Relaxed structures from a DFT study of Al on Zn's site in Zn2SnO4 (P4122)

They can include metastable forms and reference structures, such as a clean host or a free molecule. Learned potentials proposed many of the starting structures, and made any amorphous part.

A periodic cell (AlO64Sn16Zn31, net moment 1 μB), relaxed in DD-RSH-CAM:
112
Lattice="6.133 6.133 -8.6148 6.133 -6.133 -8.6148 -6.133 6.133 -8.6148" pbc="T T T"
Zn 4.737 6.127 -23.681
O 4.526 3.198 -21.636
O 4.551 6.045 -21.595
Zn 6.127 4.727 -21.529
O 7.718 3.201 -21.429
Zn 4.582 7.674 -20.449
O 2.916 4.526 -19.474
Sn 7.58 3.067 -19.38
O 6.221 4.553 -19.428
O 2.883 1.587 -19.257
O 6.217 1.577 -19.313
O 9.067 1.589 -19.283
O 2.924 7.725 -19.282
Zn 4.584 4.596 -18.305
O 7.748 0.081 -17.28
O 1.434 2.847 -17.307
O 7.77 2.934 -17.332
O 1.571 6.218 -17.284
O 1.588 9.081 -17.338
O 4.51 0.079 -17.186
O 1.414 0.201 -17.239
O 10.842 0.199 -17.227
Sn 3.041 1.446 -17.214
Zn 6.129 1.371 -17.232
Sn 9.218 1.447 -17.249
O 4.547 6.227 -17.182
Sn 3.058 7.585 -17.231
O 4.487 2.935 -17.134
Zn 1.534 4.597 -16.142
Zn 1.518 10.725 -16.15
O -0.052 1.58 -15.302
O 3.19 1.589 -15.181
O 6.039 1.576 -15.153
O 9.372 1.585 -15.207
O 3.196 7.725 -15.182
Zn 4.725 -0.004 -15.076
Sn -1.441 3.071 -15.081
Sn 4.676 3.066 -15.086
Zn -1.401 6.14 -15.075
Zn 4.731 6.136 -15.08
O -0.094 7.713 -15.13
Sn -1.456 9.197 -15.075
O 3.185 -1.59 -14.98
O 9.339 -1.58 -14.976
O 3.19 4.535 -14.977
O -0.094 4.555 -15.022
O 6.035 4.553 -15.038
O -0.106 10.693 -15.023
Zn 1.55 1.544 -14.01
Zn 7.682 1.544 -14.016
Zn 1.546 7.682 -14
O 4.536 -2.936 -13.023
O 4.547 -0.09 -12.98
O -1.584 3.183 -13.041
O 4.539 3.201 -13.037
O -1.588 6.041 -12.97
O 4.558 6.044 -12.968
Sn 3.059 -1.45 -12.927
Sn 9.191 -1.457 -12.918
Zn 6.125 -1.392 -12.934
O 1.566 -0.089 -12.883
O 7.711 -0.093 -12.881
Zn -0.001 4.741 -12.916
Sn 3.066 4.683 -12.924
Zn 6.13 4.727 -12.937
O 1.577 6.042 -12.871
O 7.707 -2.95 -12.812
O 1.587 3.198 -12.826
O 7.729 3.198 -12.829
Zn 4.579 1.548 -11.851
Zn -1.56 7.677 -11.834
Zn 4.574 7.676 -11.839
O 2.933 -1.597 -10.874
O 2.938 4.543 -10.871
O -3.215 4.553 -10.873
Sn 7.564 -3.059 -10.774
O 6.217 -1.578 -10.828
Zn 1.393 0.004 -10.77
Zn 7.524 0.007 -10.775
Sn 1.45 3.065 -10.772
Sn 7.581 3.063 -10.776
O 0.09 4.555 -10.819
O 6.229 4.56 -10.827
Zn 1.398 6.129 -10.775
O 0.088 1.579 -10.72
O 2.929 1.592 -10.67
O 6.218 1.581 -10.72
O 6.177 -4.553 -10.549
Zn 4.589 -1.535 -9.708
Zn -1.55 4.568 -9.698
Zn 4.605 4.591 -9.702
O 1.577 0.093 -8.668
O 1.591 2.931 -8.722
Al 6.127 -4.677 -8.617
O 4.551 0.086 -8.566
Zn -0.004 1.398 -8.618
Zn 6.128 1.399 -8.618
Sn 3.064 1.452 -8.622
O 4.688 -3.284 -8.546
O -1.6 2.929 -8.512
O 4.535 2.947 -8.513
Zn 1.54 -1.539 -7.545
Zn 1.541 4.57 -7.537
O 3.2 1.593 -6.57
O -0.098 1.58 -6.516
Sn -1.459 3.067 -6.462
O 3.208 -1.608 -6.375
O -0.099 4.556 -6.417
Zn 1.542 1.541 -5.404
Sn 3.064 -1.456 -4.315
O 1.572 -0.087 -4.256
Zn 1.386 -0.007 -2.17
